Relaxed structures from a DFT study of F on O's site next to a vacancy of Zr in HfZrO4 (Pc)

They can include metastable forms and reference structures, such as a clean host or a free molecule. Learned potentials proposed many of the starting structures, and made any amorphous part.

A periodic cell (FHf24O95Zr23, charge -1), relaxed in HSE06:
143
Lattice="-5.2703 -10.0914 5.0721 -5.2277 5.0457 -10.1443 5.2845 -5.0457 -10.1443" pbc="T T T"
Zr -0.136 -1.205 -17.736
O -1.356 -4.867 -16.555
O -1.364 0.185 -16.473
O -0.679 -2.196 -15.937
Hf -2.359 -6.141 -15.245
Hf -2.389 -1.188 -15.196
Hf 0.209 -3.918 -15.146
O -1.345 -4.714 -14.073
O -3.776 -0.173 -13.956
O -1.138 0.196 -13.951
O -3.818 -5.309 -13.929
O -1.628 -7.444 -13.598
O -4.416 -7.905 -13.405
O -4.507 -2.9 -13.423
O 0.725 -2.83 -13.413
O -1.916 -2.124 -13.359
Zr -2.759 -8.983 -12.656
Zr -5.373 -6.226 -12.68
Zr -2.677 -3.927 -12.68
Zr -0.124 -1.188 -12.651
Zr -2.743 1.171 -12.686
Zr 2.467 -3.916 -12.65
O -3.994 -10.265 -11.406
O -1.34 -9.884 -11.374
O -4.019 -5.227 -11.39
O 3.945 -4.843 -11.409
O -4.007 -0.185 -11.423
O -1.39 0.199 -11.397
O 1.383 -5.176 -11.346
O -1.444 -4.813 -11.293
O -3.253 -7.874 -10.904
O -5.923 -7.237 -10.861
O -3.349 -2.829 -10.859
O 1.898 -2.784 -10.886
O -5.953 -2.203 -10.893
O -0.691 -2.185 -10.852
O -3.342 2.188 -10.896
F -0.689 -7.246 -10.577
Hf 2.792 -6.174 -10.188
Hf 0.198 -3.949 -10.201
Hf -2.417 -1.194 -10.151
Hf -5.045 1.176 -10.158
Hf -2.426 -11.301 -10.106
Hf 0.251 -9.009 -10.092
Hf -5.031 -8.911 -10.138
Hf -2.457 -6.145 -10.112
Hf -5.044 -3.856 -10.14
O -3.782 -10.248 -8.873
O -3.795 -5.2 -8.855
O -6.409 -4.877 -8.868
O 4.065 -4.858 -8.88
O -3.805 -0.17 -8.908
O -6.448 0.185 -8.924
O -1.16 0.17 -8.869
O -1.163 -9.927 -8.843
O 1.428 -5.257 -8.847
O -1.169 -4.865 -8.82
O -4.521 -7.891 -8.359
O -7.167 -2.194 -8.415
O -4.546 2.185 -8.378
O -1.892 -12.292 -8.341
O 0.706 -7.938 -8.312
O -7.165 -7.227 -8.337
O -1.93 -7.201 -8.285
O 3.339 -7.216 -8.346
O -4.534 -2.867 -8.341
O 0.733 -2.869 -8.348
O -1.929 -2.169 -8.311
Zr -5.399 -1.159 -7.658
Zr -0.149 -11.305 -7.567
Zr -2.757 -8.892 -7.58
Zr 2.492 -8.885 -7.611
Zr -5.389 -6.233 -7.596
Zr -0.153 -6.238 -7.573
Zr 2.473 -3.874 -7.606
Zr -8.017 -3.832 -7.593
Zr -2.779 -3.84 -7.554
Zr -0.137 -1.209 -7.606
Zr -2.783 1.172 -7.594
O -4.044 -0.193 -6.373
O 1.248 -10.264 -6.33
O -4.033 -10.235 -6.325
O -1.399 -9.909 -6.312
O -9.269 -5.247 -6.327
O -4.046 -5.241 -6.302
O 1.224 -5.222 -6.321
O -6.671 -4.868 -6.323
O -1.421 -4.858 -6.29
O -1.398 0.2 -6.327
O -6.057 -2.209 -5.975
O -0.71 -12.272 -5.764
O -3.341 -7.873 -5.781
O 1.912 -7.888 -5.803
O -5.983 -7.248 -5.813
O 1.926 -2.85 -5.794
O -8.62 -2.835 -5.821
O -0.728 -2.209 -5.809
O -3.348 2.227 -5.846
O -0.73 -7.225 -5.744
O -3.423 -2.835 -5.75
Hf 0.209 -13.962 -5.07
Hf -2.457 -11.269 -5.055
Hf -5.077 -8.912 -5.065
Hf 0.191 -8.918 -5.063
Hf -7.708 -6.25 -5.067
Hf 0.186 -3.868 -5.071
Hf -5.205 -3.828 -5.108
Hf -2.474 -1.149 -5.077
Hf -2.475 -6.181 -5.027
O -3.686 -0.008 -3.929
O -3.817 -10.251 -3.793
O -1.195 -9.888 -3.786
O -9.095 -5.252 -3.801
O -6.476 -4.971 -3.814
O -3.832 -4.962 -3.76
O -1.155 -4.877 -3.784
O -1.126 0.117 -3.805
O -5.48 -2.621 -3.396
O -1.895 -12.275 -3.257
O -4.519 -7.848 -3.304
O -7.172 -7.263 -3.271
O 0.689 -2.864 -3.278
O -2.045 -2.185 -3.268
O -1.951 -7.183 -3.229
Zr -0.104 -6.266 -2.551
Zr -2.771 -8.911 -2.526
Zr -5.414 -6.234 -2.52
Zr -0.136 -1.178 -2.525
Zr -2.662 -3.873 -2.421
O -4.042 -10.286 -1.26
O -1.409 -9.913 -1.256
O -3.998 -5.273 -1.254
O -1.371 -4.89 -1.264
O -0.788 -2.239 -0.79
O -3.355 -7.927 -0.731
O -5.966 -7.232 -0.726
O -3.398 -2.881 -0.722
Hf -2.443 -11.267 0.009
Hf -5.087 -8.939 0.007
Hf -2.449 -6.259 -0.018
O -3.797 -10.256 1.272
O -3.833 -5.238 1.263
O -4.563 -7.915 1.802

A periodic cell (FHf24O95Zr23, charge -3), relaxed in HSE06:
143
Lattice="-5.2703 -10.0914 5.0721 -5.2277 5.0457 -10.1443 5.2845 -5.0457 -10.1443" pbc="T T T"
Zr -0.127 -1.19 -17.733
O -1.328 -4.899 -16.534
O -1.373 0.186 -16.474
O -3.281 -2.876 -15.894
O -0.673 -2.195 -15.923
Hf -2.394 -1.196 -15.194
Hf -2.355 -6.218 -15.147
Hf 0.204 -3.93 -15.15
O -1.356 -4.678 -14.065
O -3.788 -0.175 -13.958
O -3.862 -5.292 -13.94
O -1.157 0.199 -13.947
O -1.976 -7.337 -13.532
O -4.597 -7.956 -13.374
O -4.516 -2.889 -13.403
O 0.715 -2.841 -13.402
O -1.926 -2.104 -13.334
Zr -2.738 -8.869 -12.675
Zr -5.384 -6.23 -12.68
Zr -2.697 -3.925 -12.687
Zr 2.478 -3.907 -12.66
Zr -0.129 -1.189 -12.652
Zr -2.745 1.175 -12.685
O -4.024 -10.281 -11.392
O -1.365 -9.888 -11.393
O -4.02 -5.216 -11.417
O 1.405 -5.175 -11.358
O 3.956 -4.835 -11.418
O -4.009 -0.169 -11.421
O -1.388 0.21 -11.392
O -1.437 -4.751 -11.308
O -3.315 -7.882 -10.867
O 1.897 -2.788 -10.887
O -5.952 -2.187 -10.871
O -3.316 2.196 -10.874
O -5.945 -7.226 -10.839
O -3.35 -2.819 -10.841
O -0.678 -2.161 -10.829
O -0.687 -7.208 -10.409
Hf 2.799 -6.188 -10.19
Hf 0.197 -3.961 -10.22
Hf -5.052 1.185 -10.155
Hf -2.432 -11.268 -10.133
Hf -5.04 -8.916 -10.148
Hf 0.208 -8.888 -10.095
Hf -2.366 -6.192 -10.147
Hf -5.035 -3.868 -10.148
Hf -2.416 -1.186 -10.145
O -3.802 -10.261 -8.872
O 1.417 -5.264 -8.86
O -3.808 -5.22 -8.878
O -6.422 -4.869 -8.88
O 4.048 -4.873 -8.888
O -3.81 -0.169 -8.899
O -6.434 0.18 -8.914
O -1.176 0.18 -8.865
O -1.187 -9.899 -8.848
O -1.186 -4.828 -8.824
O -7.159 -2.183 -8.373
O -4.543 2.188 -8.363
O -1.899 -12.272 -8.343
O -4.553 -7.921 -8.325
O -7.172 -7.214 -8.326
O 3.335 -7.224 -8.317
O -4.533 -2.881 -8.324
O 0.714 -2.886 -8.338
O -1.931 -2.155 -8.305
O 0.711 -7.982 -8.211
O -2 -7.145 -8.143
Zr -0.142 -11.275 -7.588
Zr -2.772 -8.901 -7.578
Zr 2.505 -8.921 -7.582
Zr -0.16 -6.253 -7.616
Zr -5.386 -6.225 -7.622
Zr -2.76 -3.87 -7.599
Zr 2.465 -3.882 -7.614
Zr -8.022 -3.837 -7.595
Zr -5.392 -1.172 -7.63
Zr -0.136 -1.211 -7.611
Zr -2.78 1.187 -7.593
O -4.018 -0.204 -6.37
O 1.236 -10.272 -6.327
O -4.036 -10.237 -6.324
O -1.401 -9.905 -6.315
O -9.247 -5.25 -6.335
O -4.03 -5.23 -6.333
O 1.227 -5.242 -6.332
O -6.641 -4.856 -6.332
O -1.394 -4.852 -6.303
O -1.391 0.201 -6.328
O -0.714 -12.268 -5.767
O -5.955 -7.227 -5.798
O -3.337 -2.866 -5.758
O 1.929 -2.865 -5.79
O -8.626 -2.844 -5.837
O -5.962 -2.221 -5.849
O -0.69 -2.192 -5.797
O -3.342 2.221 -5.841
O -3.335 -7.907 -5.734
O -0.684 -7.222 -5.73
Hf 0.2 -13.963 -5.07
Hf -2.458 -11.269 -5.062
Hf -5.084 -8.909 -5.055
Hf 0.201 -8.933 -5.061
Hf -7.69 -6.219 -5.065
Hf -2.428 -6.221 -5.059
Hf -5.087 -3.878 -5.1
Hf 0.189 -3.883 -5.078
Hf -2.446 -1.154 -5.068
O -3.682 -0.02 -3.928
O -3.835 -10.271 -3.798
O -1.216 -9.892 -3.791
O -9.071 -5.223 -3.813
O -3.796 -5.202 -3.802
O -6.408 -4.901 -3.813
O -1.17 -4.871 -3.79
O -1.124 0.139 -3.808
O -7.174 -7.232 -3.271
F -4.543 -2.927 -3.293
O 0.709 -2.869 -3.274
O -1.951 -2.179 -3.254
O -1.954 -12.258 -3.246
O -4.554 -7.911 -3.246
O -1.931 -7.21 -3.235
Zr -2.782 -8.914 -2.532
Zr -0.126 -6.257 -2.536
Zr -5.399 -6.22 -2.517
Zr -2.744 -3.868 -2.496
Zr -0.128 -1.179 -2.529
O -4.037 -10.285 -1.259
O -1.417 -9.906 -1.256
O -4.017 -5.242 -1.273
O -1.395 -4.865 -1.273
O -3.346 -7.91 -0.721
O -5.97 -7.227 -0.718
O -3.323 -2.9 -0.692
O -0.73 -2.194 -0.746
Hf -2.451 -11.267 0.003
Hf -5.083 -8.921 0.001
Hf -2.461 -6.217 -0.011
O -3.806 -10.257 1.268
O -3.826 -5.248 1.276
O -4.566 -7.912 1.799

A periodic cell (FHf24O95Zr23, charge -1), relaxed in DD-r2SCAN (20.5% exact exchange):
143
Lattice="-5.2573 -10.0683 5.0593 -5.2122 5.0342 -10.1186 5.2723 -5.0342 -10.1186" pbc="T T T"
Zr -0.131 -1.2 -17.686
O -1.342 -4.851 -16.506
O -1.35 0.191 -16.427
O -0.673 -2.185 -15.881
Hf -2.348 -6.128 -15.199
Hf -2.383 -1.182 -15.155
Hf 0.21 -3.911 -15.106
O -1.341 -4.699 -14.034
O -3.808 -5.303 -13.893
O -3.774 -0.179 -13.92
O -1.142 0.204 -13.915
O -1.614 -7.415 -13.544
O -4.41 -7.893 -13.357
O -4.503 -2.904 -13.373
O 0.717 -2.833 -13.366
O -1.918 -2.109 -13.314
Zr -2.734 1.168 -12.651
Zr -2.746 -8.96 -12.623
Zr -5.357 -6.209 -12.643
Zr -2.667 -3.916 -12.642
Zr 2.46 -3.91 -12.616
Zr -0.121 -1.183 -12.617
O -3.975 -10.244 -11.372
O -4.002 -5.216 -11.357
O 3.94 -4.828 -11.375
O -3.989 -0.187 -11.391
O -1.378 0.202 -11.365
O -1.328 -9.854 -11.342
O 1.38 -5.171 -11.316
O -1.433 -4.806 -11.264
O -3.24 -7.858 -10.86
O -3.329 2.18 -10.852
O -5.904 -7.215 -10.817
O -3.336 -2.827 -10.814
O 1.898 -2.785 -10.84
O -5.934 -2.191 -10.847
O -0.686 -2.179 -10.811
F -0.681 -7.22 -10.529
Hf 2.785 -6.158 -10.157
Hf 0.197 -3.943 -10.173
Hf -2.421 -11.273 -10.078
Hf 0.247 -8.987 -10.062
Hf -5.018 -8.892 -10.11
Hf -2.45 -6.13 -10.084
Hf -5.032 -3.849 -10.111
Hf -2.41 -1.188 -10.122
Hf -5.032 1.172 -10.13
O 4.049 -4.838 -8.856
O -3.802 -0.177 -8.886
O -6.44 0.194 -8.9
O -3.781 -10.232 -8.849
O -1.17 -9.895 -8.82
O 1.416 -5.251 -8.824
O -3.793 -5.196 -8.831
O -6.401 -4.856 -8.843
O -1.174 -4.845 -8.796
O -1.165 0.179 -8.846
O -7.157 -2.176 -8.38
O -1.894 -12.253 -8.307
O -4.516 -7.884 -8.324
O 0.696 -7.93 -8.276
O -7.152 -7.199 -8.303
O -1.931 -7.174 -8.251
O 3.323 -7.187 -8.31
O -4.529 -2.871 -8.306
O 0.723 -2.872 -8.313
O -1.931 -2.151 -8.278
O -4.54 2.171 -8.345
Zr -2.749 -8.873 -7.558
Zr 2.487 -8.867 -7.588
Zr -5.374 -6.216 -7.573
Zr -0.151 -6.221 -7.551
Zr 2.467 -3.866 -7.584
Zr -7.994 -3.825 -7.571
Zr -5.384 -1.155 -7.638
Zr -0.136 -1.203 -7.583
Zr -2.774 1.169 -7.574
Zr -0.147 -11.275 -7.545
Zr -2.77 -3.833 -7.533
O -4.025 -0.196 -6.355
O -4.014 -10.217 -6.304
O 1.253 -10.243 -6.309
O -1.387 -9.882 -6.292
O -9.238 -5.237 -6.307
O -4.03 -5.23 -6.28
O 1.229 -5.213 -6.301
O -6.647 -4.855 -6.303
O -1.41 -4.844 -6.27
O -1.387 0.204 -6.307
O -6.036 -2.201 -5.946
O -3.33 -7.858 -5.75
O 1.91 -7.872 -5.772
O -5.964 -7.228 -5.783
O -8.591 -2.832 -5.787
O 1.923 -2.846 -5.764
O -0.723 -2.199 -5.778
O -3.338 2.218 -5.817
O -0.704 -12.238 -5.732
O -0.725 -7.204 -5.711
O -3.409 -2.832 -5.719
Hf 0.208 -13.93 -5.053
Hf -7.689 -6.233 -5.052
Hf 0.184 -3.86 -5.054
Hf -5.188 -3.818 -5.09
Hf -2.469 -1.144 -5.06
Hf -2.451 -11.241 -5.04
Hf -5.064 -8.893 -5.049
Hf 0.192 -8.9 -5.046
Hf -2.469 -6.164 -5.01
O -3.685 -0.015 -3.917
O -3.815 -10.235 -3.782
O -1.2 -9.859 -3.776
O -9.077 -5.244 -3.79
O -6.465 -4.949 -3.804
O -1.162 -4.856 -3.773
O -1.133 0.128 -3.793
O -3.831 -4.959 -3.746
O -5.451 -2.617 -3.37
O -4.516 -7.842 -3.282
O 0.68 -2.867 -3.256
O -1.899 -12.236 -3.234
O -7.161 -7.233 -3.248
O -1.956 -7.154 -3.206
O -2.043 -2.167 -3.245
Zr -2.765 -8.891 -2.516
Zr -5.399 -6.215 -2.512
Zr -0.105 -6.249 -2.541
Zr -0.138 -1.172 -2.516
Zr -2.66 -3.86 -2.413
O -4.026 -10.264 -1.252
O -1.365 -4.874 -1.259
O -1.4 -9.885 -1.248
O -3.984 -5.26 -1.246
O -0.784 -2.23 -0.772
O -3.346 -7.91 -0.714
O -5.949 -7.209 -0.708
O -3.388 -2.876 -0.701
Hf -2.439 -11.238 0.013
Hf -5.077 -8.917 0.012
Hf -2.446 -6.24 -0.014
O -3.797 -10.239 1.27
O -3.835 -5.233 1.261
O -4.56 -7.906 1.813

A periodic cell (FHf24O95Zr23, charge -3), relaxed in DD-r2SCAN (20.5% exact exchange):
143
Lattice="-5.2573 -10.0683 5.0593 -5.2122 5.0342 -10.1186 5.2723 -5.0342 -10.1186" pbc="T T T"
Zr -0.119 -1.185 -17.692
O -1.311 -4.884 -16.492
O -1.356 0.19 -16.436
O -0.664 -2.186 -15.874
O -3.264 -2.875 -15.842
Hf -2.386 -1.191 -15.161
Hf -2.343 -6.203 -15.108
Hf 0.207 -3.923 -15.116
O -1.351 -4.661 -14.035
O -3.855 -5.285 -13.912
O -3.784 -0.183 -13.93
O -1.159 0.205 -13.919
O -1.971 -7.298 -13.478
O -4.511 -2.894 -13.361
O 0.71 -2.845 -13.361
O -4.586 -7.949 -13.33
O -1.926 -2.09 -13.294
Zr -5.366 -6.215 -12.651
Zr -2.687 -3.916 -12.657
Zr -2.735 1.17 -12.658
Zr -2.724 -8.848 -12.646
Zr 2.474 -3.903 -12.633
Zr -0.125 -1.186 -12.624
O -4 -10.259 -11.366
O -1.347 -9.854 -11.364
O -4.001 -5.209 -11.39
O 3.953 -4.822 -11.391
O -3.988 -0.175 -11.395
O -1.373 0.212 -11.367
O 1.405 -5.172 -11.337
O -1.424 -4.745 -11.287
O -3.294 -7.869 -10.824
O -5.921 -7.205 -10.8
O -3.336 -2.819 -10.802
O 1.9 -2.79 -10.847
O -5.93 -2.178 -10.834
O -0.672 -2.156 -10.793
O -3.301 2.186 -10.837
O -0.665 -7.171 -10.339
Hf 2.793 -6.175 -10.167
Hf 0.198 -3.958 -10.199
Hf -2.423 -11.239 -10.11
Hf -5.024 -8.898 -10.125
Hf 0.21 -8.869 -10.068
Hf -2.361 -6.173 -10.124
Hf -5.022 -3.863 -10.126
Hf -2.408 -1.182 -10.123
Hf -5.037 1.178 -10.134
O -3.798 -10.246 -8.854
O -3.805 -5.216 -8.863
O -6.412 -4.851 -8.862
O 4.032 -4.855 -8.872
O -3.806 -0.177 -8.884
O -6.423 0.187 -8.896
O -1.191 -9.869 -8.83
O 1.409 -5.259 -8.847
O -1.191 -4.806 -8.809
O -1.18 0.187 -8.849
O -1.898 -12.235 -8.316
O -4.548 -7.916 -8.295
O -7.159 -7.187 -8.297
O 3.321 -7.197 -8.288
O -4.527 -2.887 -8.295
O 0.707 -2.89 -8.309
O -7.146 -2.168 -8.345
O -1.933 -2.138 -8.276
O -4.535 2.171 -8.336
O 0.704 -7.981 -8.171
O -2.008 -7.114 -8.108
Zr -0.138 -11.248 -7.571
Zr -2.762 -8.882 -7.561
Zr 2.504 -8.903 -7.564
Zr -5.369 -6.21 -7.605
Zr -0.159 -6.241 -7.608
Zr -2.749 -3.863 -7.584
Zr 2.461 -3.876 -7.6
Zr -7.997 -3.831 -7.578
Zr -5.375 -1.169 -7.615
Zr -0.134 -1.207 -7.594
Zr -2.77 1.182 -7.578
O -3.996 -0.209 -6.358
O 1.246 -10.256 -6.312
O -4.015 -10.221 -6.31
O -1.387 -9.88 -6.302
O -9.215 -5.241 -6.321
O -4.009 -5.222 -6.319
O 1.234 -5.237 -6.323
O -6.615 -4.844 -6.318
O -1.379 -4.839 -6.293
O -1.377 0.204 -6.314
O -5.934 -7.207 -5.772
O 1.929 -2.864 -5.766
O -8.595 -2.844 -5.807
O -5.942 -2.215 -5.826
O -0.684 -2.184 -5.772
O -3.329 2.213 -5.818
O -0.706 -12.236 -5.741
O -3.321 -7.896 -5.707
O -0.677 -7.202 -5.706
O -3.323 -2.865 -5.731
Hf 0.2 -13.934 -5.059
Hf -2.451 -11.242 -5.051
Hf 0.203 -8.916 -5.052
Hf -7.67 -6.204 -5.054
Hf -2.42 -6.205 -5.053
Hf -5.071 -3.871 -5.088
Hf 0.19 -3.878 -5.071
Hf -2.439 -1.15 -5.058
Hf -5.07 -8.892 -5.045
O -3.68 -0.03 -3.922
O -3.831 -10.255 -3.794
O -1.219 -9.863 -3.788
O -9.053 -5.219 -3.808
O -3.795 -5.196 -3.799
O -6.4 -4.878 -3.806
O -1.176 -4.851 -3.788
O -1.128 0.146 -3.803
O -7.161 -7.203 -3.254
F -4.539 -2.929 -3.275
O 0.701 -2.874 -3.259
O -1.954 -12.221 -3.23
O -4.55 -7.904 -3.23
O -1.934 -7.182 -3.22
O -1.952 -2.163 -3.237
Zr -2.773 -8.894 -2.53
Zr -5.383 -6.202 -2.514
Zr -0.126 -6.241 -2.535
Zr -2.737 -3.859 -2.495
Zr -0.127 -1.175 -2.527
O -4.018 -10.265 -1.258
O -1.406 -9.88 -1.255
O -3.998 -5.232 -1.273
O -1.383 -4.851 -1.274
O -3.334 -7.895 -0.71
O -5.95 -7.205 -0.706
O -3.31 -2.899 -0.678
O -0.724 -2.186 -0.735
Hf -2.445 -11.24 0
Hf -5.07 -8.902 -0.001
Hf -2.455 -6.2 -0.015
O -3.803 -10.241 1.259
O -3.825 -5.242 1.266
O -4.56 -7.905 1.804

A periodic cell (FHf24O95Zr23, charge -1), relaxed in r2SCAN:
143
Lattice="-5.2808 -10.1022 5.078 -5.2348 5.0511 -10.1561 5.2962 -5.0511 -10.1561" pbc="T T T"
Zr -0.13 -1.204 -17.754
O -1.35 -4.864 -16.567
O -1.359 0.193 -16.483
O -0.674 -2.195 -15.937
Hf -2.355 -6.145 -15.261
Hf 0.212 -3.925 -15.164
Hf -2.39 -1.186 -15.213
O -1.338 -4.716 -14.085
O -3.785 -0.181 -13.972
O -1.142 0.206 -13.965
O -3.817 -5.325 -13.942
O -1.624 -7.436 -13.595
O -4.429 -7.921 -13.408
O -4.524 -2.916 -13.423
O 0.716 -2.847 -13.415
O -1.929 -2.116 -13.365
Zr -2.757 -8.992 -12.67
Zr -5.379 -6.229 -12.692
Zr -2.677 -3.932 -12.692
Zr 2.474 -3.924 -12.666
Zr -0.12 -1.188 -12.666
Zr -2.745 1.171 -12.701
O -3.995 -10.279 -11.41
O -1.336 -9.887 -11.379
O -4.021 -5.233 -11.395
O 1.383 -5.192 -11.359
O 3.956 -4.842 -11.414
O -4.009 -0.189 -11.43
O -1.387 0.203 -11.403
O -1.437 -4.826 -11.307
O -3.254 -7.881 -10.898
O -5.93 -7.242 -10.854
O -3.349 -2.835 -10.851
O 1.907 -2.793 -10.877
O -5.96 -2.201 -10.886
O -3.344 2.19 -10.89
O -0.689 -2.191 -10.85
F -0.683 -7.248 -10.57
Hf 2.799 -6.177 -10.198
Hf 0.2 -3.958 -10.214
Hf -5.052 -3.861 -10.151
Hf -2.419 -1.193 -10.162
Hf -5.053 1.177 -10.17
Hf -2.43 -11.311 -10.118
Hf 0.25 -9.02 -10.101
Hf -5.038 -8.922 -10.149
Hf -2.46 -6.151 -10.123
O -3.793 -10.27 -8.881
O -1.17 -9.926 -8.85
O 1.427 -5.27 -8.858
O -3.805 -5.215 -8.864
O -6.424 -4.869 -8.875
O 4.072 -4.851 -8.888
O -3.814 -0.179 -8.919
O -6.465 0.199 -8.935
O -1.164 0.182 -8.877
O -1.174 -4.859 -8.83
O -4.54 -7.912 -8.355
O -7.194 -2.179 -8.412
O -4.566 2.175 -8.375
O -1.908 -12.292 -8.338
O 0.696 -7.957 -8.307
O -7.188 -7.221 -8.333
O -1.944 -7.196 -8.282
O 3.334 -7.207 -8.341
O -4.553 -2.881 -8.339
O 0.723 -2.884 -8.345
O -1.943 -2.157 -8.309
Zr -5.407 -1.157 -7.671
Zr -0.147 -11.314 -7.573
Zr -2.76 -8.904 -7.588
Zr 2.498 -8.895 -7.621
Zr -5.396 -6.236 -7.602
Zr -0.151 -6.242 -7.581
Zr 2.479 -3.879 -7.614
Zr -8.028 -3.836 -7.601
Zr -2.782 -3.845 -7.562
Zr -0.135 -1.208 -7.613
Zr -2.785 1.172 -7.604
O -4.047 -0.197 -6.376
O -4.035 -10.252 -6.324
O 1.256 -10.277 -6.329
O -1.397 -9.915 -6.31
O -9.282 -5.255 -6.328
O -4.051 -5.248 -6.299
O 1.231 -5.231 -6.322
O -6.68 -4.869 -6.322
O -1.42 -4.86 -6.291
O -1.397 0.205 -6.326
O -6.063 -2.208 -5.97
O -0.707 -12.283 -5.751
O -3.344 -7.883 -5.768
O 1.919 -7.896 -5.791
O -5.99 -7.255 -5.802
O 1.932 -2.852 -5.783
O -8.63 -2.837 -5.807
O -0.727 -2.209 -5.797
O -3.352 2.228 -5.836
O -0.729 -7.231 -5.731
O -3.425 -2.839 -5.739
Hf 0.212 -13.977 -5.075
Hf -2.461 -11.28 -5.06
Hf -5.085 -8.924 -5.07
Hf 0.193 -8.928 -5.067
Hf -7.721 -6.253 -5.072
Hf 0.186 -3.873 -5.076
Hf -5.213 -3.828 -5.109
Hf -2.481 -1.149 -5.081
Hf -2.48 -6.184 -5.03
O -3.701 -0.019 -3.931
O -3.826 -10.272 -3.796
O -1.198 -9.889 -3.788
O -9.113 -5.266 -3.804
O -6.49 -4.965 -3.817
O -3.844 -4.977 -3.761
O -1.163 -4.87 -3.788
O -1.135 0.131 -3.806
O -5.46 -2.622 -3.384
O -4.541 -7.872 -3.294
O -7.198 -7.255 -3.26
O 0.679 -2.879 -3.269
O -2.058 -2.171 -3.258
O -1.91 -12.275 -3.246
O -1.97 -7.175 -3.218
Zr -0.105 -6.27 -2.555
Zr -2.775 -8.922 -2.527
Zr -5.422 -6.237 -2.524
Zr -0.137 -1.177 -2.528
Zr -2.674 -3.872 -2.423
O -4.047 -10.299 -1.253
O -1.372 -4.889 -1.262
O -1.409 -9.918 -1.249
O -4.005 -5.279 -1.248
O -0.787 -2.238 -0.772
O -3.361 -7.935 -0.714
O -5.975 -7.236 -0.708
O -3.404 -2.882 -0.7
Hf -2.449 -11.276 0.012
Hf -5.099 -8.948 0.009
Hf -2.455 -6.262 -0.019
O -3.81 -10.276 1.275
O -3.849 -5.252 1.265
O -4.585 -7.936 1.819
